Relaxed structures: CsKS

Films of CsKS with (100) faces were cut to different thicknesses. Each has the bulk's composition, and bare surfaces. Indices refer to the conventional cell of the ordered crystal (P4/nmm). The in-plane lattice was held at the bulk's, and all atoms relaxed.

CsKS (P4/nmm), relaxed in HSE06:
{"group": "P4/nmm", "origin": 2, "cell": {"a": 5.142, "c": 8.265}, "sites": [["Cs", "2c", 0.25, 0.25, 0.636], ["K", "2a", 0.25, 0.75, 0], ["S", "2c", 0.25, 0.25, 0.2229]]}

The (100) surface of CsKS (P4/nmm), 7.6 Å film, relaxed in HSE06:
9
Lattice="5.1421 0 0 0 8.2648 0 0 0 18.0389" pbc="T T F"
K 2.571 0.603 5.761
S 0 1.799 6.597
Cs 0 5.083 6.792
Cs 2.571 2.661 9.019
S 2.571 6.166 9.019
K 0 8.112 9.019
Cs 0 5.083 11.247
S 0 1.799 11.442
K 2.571 0.603 12.278

The (100) surface of CsKS (P4/nmm), 7.6 Å film, relaxed in PBEsol:
9
Lattice="5.0388 0 0 0 8.1737 0 0 0 18.0389" pbc="T T F"
K 2.519 0.566 5.806
S 0 1.797 6.65
Cs 0 5.03 6.835
Cs 2.519 2.646 9.019
S 2.519 6.099 9.019
K 0 8.026 9.019
Cs 0 5.03 11.204
S 0 1.797 11.389
K 2.519 0.566 12.233

The (100) surface of CsKS (P4/nmm), 7.6 Å film, relaxed in r2SCAN:
9
Lattice="5.1233 0 0 0 8.2403 0 0 0 18.0389" pbc="T T F"
K 2.562 0.514 5.848
S 0 1.801 6.607
Cs 0 5.091 6.789
Cs 2.562 2.676 9.019
S 2.562 6.216 9.019
K 0 8.112 9.019
Cs 0 5.091 11.25
S 0 1.801 11.432
K 2.562 0.514 12.191

The (100) surface of CsKS (P4/nmm), 7.6 Å film, relaxed in r2SCAN+D3(BJ):
9
Lattice="5.0646 0 0 0 8.2053 0 0 0 18.0389" pbc="T T F"
K 2.532 0.459 5.898
S 0 1.805 6.615
Cs 0 5.079 6.777
Cs 2.532 2.69 9.019
S 2.532 6.212 9.019
K 0 8.093 9.019
Cs 0 5.079 11.262
S 0 1.805 11.424
K 2.532 0.459 12.141

The (100) surface of CsKS (P4/nmm), 10.1 Å film, relaxed in HSE06:
12
Lattice="5.1421 0 0 0 8.2648 0 0 0 20.5583" pbc="T T F"
K 2.571 0.755 6.223
Cs 0 5.457 6.516
S 0 2.225 6.898
S 2.571 6.634 8.568
K 0 0.105 9.078
Cs 2.571 3.188 9.065
Cs 0 5.076 11.494
K 2.571 8.16 11.48
S 0 1.631 11.991
S 2.571 6.04 13.66
Cs 2.571 2.808 14.043
K 0 7.51 14.335

The (100) surface of CsKS (P4/nmm), 10.1 Å film, relaxed in PBEsol:
12
Lattice="5.0388 0 0 0 8.1737 0 0 0 20.5583" pbc="T T F"
K 2.519 0.734 6.276
Cs 0 5.393 6.585
S 0 2.208 6.974
S 2.519 6.534 8.613
K 0 0.099 9.106
Cs 2.519 3.136 9.13
Cs 0 5.038 11.428
K 2.519 8.074 11.452
S 0 1.64 11.946
S 2.519 5.966 13.584
Cs 2.519 2.78 13.973
K 0 7.439 14.283

The (100) surface of CsKS (P4/nmm), 10.1 Å film, relaxed in r2SCAN:
12
Lattice="5.1233 0 0 0 8.2403 0 0 0 20.5583" pbc="T T F"
K 2.562 0.718 6.232
Cs 0 5.433 6.534
S 0 2.188 6.904
S 2.562 6.592 8.617
K 0 0.092 9.092
Cs 2.562 3.121 9.13
Cs 0 5.119 11.429
K 2.562 8.149 11.466
S 0 1.649 11.941
S 2.562 6.052 13.654
Cs 2.562 2.807 14.024
K 0 7.523 14.327

The (100) surface of CsKS (P4/nmm), 10.1 Å film, relaxed in r2SCAN+D3(BJ):
12
Lattice="5.0646 0 0 0 8.2053 0 0 0 20.5583" pbc="T T F"
K 2.532 0.682 6.238
Cs 0 5.397 6.542
S 0 2.166 6.911
S 2.532 6.54 8.642
K 0 0.086 9.101
Cs 2.532 3.087 9.158
Cs 0 5.118 11.401
K 2.532 8.119 11.458
S 0 1.665 11.916
S 2.532 6.04 13.647
Cs 2.532 2.808 14.016
K 0 7.524 14.32

The (100) surface of CsKS (P4/nmm), 12.6 Å film, relaxed in HSE06:
15
Lattice="5.1421 0 0 0 8.2648 0 0 0 23.0778" pbc="T T F"
K 2.571 0.607 5.93
S 0 1.926 6.649
Cs 0 5.173 6.689
S 2.571 6.318 8.846
K 0 8.172 8.922
Cs 2.571 2.844 9.071
S 0 1.686 11.539
Cs 0 5.111 11.539
K 2.571 8.093 11.539
Cs 2.571 2.844 14.006
S 2.571 6.318 14.232
K 0 8.172 14.156
S 0 1.926 16.429
Cs 0 5.173 16.388
K 2.571 0.607 17.148

The (100) surface of CsKS (P4/nmm), 12.6 Å film, relaxed in PBEsol:
15
Lattice="5.0388 0 0 0 8.1737 0 0 0 23.0778" pbc="T T F"
K 2.519 0.584 6.004
S 0 1.918 6.746
Cs 0 5.12 6.785
S 2.519 6.234 8.902
K 0 8.08 8.973
Cs 2.519 2.818 9.123
S 0 1.686 11.539
Cs 0 5.053 11.539
K 2.519 8.004 11.539
Cs 2.519 2.818 13.955
K 0 8.08 14.104
S 2.519 6.234 14.176
S 0 1.918 16.332
Cs 0 5.12 16.293
K 2.519 0.584 17.074

The (100) surface of CsKS (P4/nmm), 12.6 Å film, relaxed in r2SCAN:
15
Lattice="5.1233 0 0 0 8.2403 0 0 0 23.0778" pbc="T T F"
K 2.562 0.53 5.997
S 0 1.908 6.664
Cs 0 5.169 6.683
S 2.562 6.329 8.849
K 0 8.155 8.946
Cs 2.562 2.841 9.073
S 0 1.697 11.539
Cs 0 5.127 11.539
K 2.562 8.09 11.539
Cs 2.562 2.841 14.005
K 0 8.155 14.132
S 2.562 6.329 14.229
S 0 1.908 16.414
Cs 0 5.169 16.395
K 2.562 0.53 17.081

The (100) surface of CsKS (P4/nmm), 12.6 Å film, relaxed in r2SCAN+D3(BJ):
15
Lattice="5.0646 0 0 0 8.2053 0 0 0 23.0778" pbc="T T F"
K 2.532 0.486 6.043
S 0 1.903 6.693
Cs 0 5.15 6.693
S 2.532 6.304 8.868
K 0 8.128 8.97
Cs 2.532 2.838 9.094
S 0 1.706 11.539
Cs 0 5.117 11.539
K 2.532 8.06 11.539
Cs 2.532 2.838 13.983
K 0 8.128 14.108
S 2.532 6.304 14.21
S 0 1.903 16.385
Cs 0 5.15 16.385
K 2.532 0.486 17.034

The (100) surface of CsKS (P4/nmm), 15.1 Å film, relaxed in HSE06:
18
Lattice="5.1421 0 0 0 8.2648 0 0 0 25.5972" pbc="T T F"
K 2.571 0.884 6.101
Cs 0 5.551 6.533
S 0 2.317 6.756
S 2.571 6.73 8.627
K 0 0.241 8.957
Cs 2.571 3.273 9.044
K 2.571 0.068 11.421
Cs 0 5.331 11.55
S 0 1.906 11.719
S 2.571 6.359 13.878
Cs 2.571 2.934 14.047
K 0 8.197 14.176
Cs 0 4.992 16.553
K 2.571 8.023 16.64
S 0 1.535 16.971
S 2.571 5.948 18.841
Cs 2.571 2.714 19.065
K 0 7.381 19.496

The (100) surface of CsKS (P4/nmm), 15.1 Å film, relaxed in PBEsol:
18
Lattice="5.0388 0 0 0 8.1737 0 0 0 25.5972" pbc="T T F"
K 2.519 0.867 6.209
Cs 0 5.498 6.653
S 0 2.31 6.886
S 2.519 6.639 8.716
K 0 0.241 9.04
Cs 2.519 3.237 9.145
K 2.519 0.069 11.453
Cs 0 5.271 11.548
S 0 1.906 11.742
S 2.519 6.268 13.855
Cs 2.519 2.902 14.05
K 0 8.104 14.144
Cs 0 4.937 16.452
K 2.519 7.933 16.557
S 0 1.534 16.882
S 2.519 5.864 18.711
Cs 2.519 2.676 18.944
K 0 7.307 19.389

The (100) surface of CsKS (P4/nmm), 15.1 Å film, relaxed in r2SCAN:
18
Lattice="5.1233 0 0 0 8.2403 0 0 0 25.5972" pbc="T T F"
K 2.562 0.85 6.13
Cs 0 5.544 6.551
S 0 2.295 6.778
S 2.562 6.706 8.669
K 0 0.237 8.989
Cs 2.562 3.235 9.092
K 2.562 0.072 11.435
Cs 0 5.334 11.509
S 0 1.9 11.719
S 2.562 6.34 13.878
Cs 2.562 2.906 14.088
K 0 8.168 14.163
Cs 0 5.005 16.505
K 2.562 8.003 16.608
S 0 1.534 16.928
S 2.562 5.945 18.819
Cs 2.562 2.696 19.047
K 0 7.39 19.468

The (100) surface of CsKS (P4/nmm), 15.1 Å film, relaxed in r2SCAN+D3(BJ):
18
Lattice="5.0646 0 0 0 8.2053 0 0 0 25.5972" pbc="T T F"
K 2.532 0.808 6.173
Cs 0 5.508 6.583
S 0 2.274 6.819
S 2.532 6.656 8.712
K 0 0.228 9.027
Cs 2.532 3.205 9.141
K 2.532 0.068 11.45
Cs 0 5.313 11.502
S 0 1.9 11.726
S 2.532 6.305 13.871
Cs 2.532 2.892 14.095
K 0 8.137 14.147
Cs 0 5 16.457
K 2.532 7.977 16.57
S 0 1.549 16.885
S 2.532 5.931 18.779
Cs 2.532 2.697 19.014
K 0 7.398 19.425
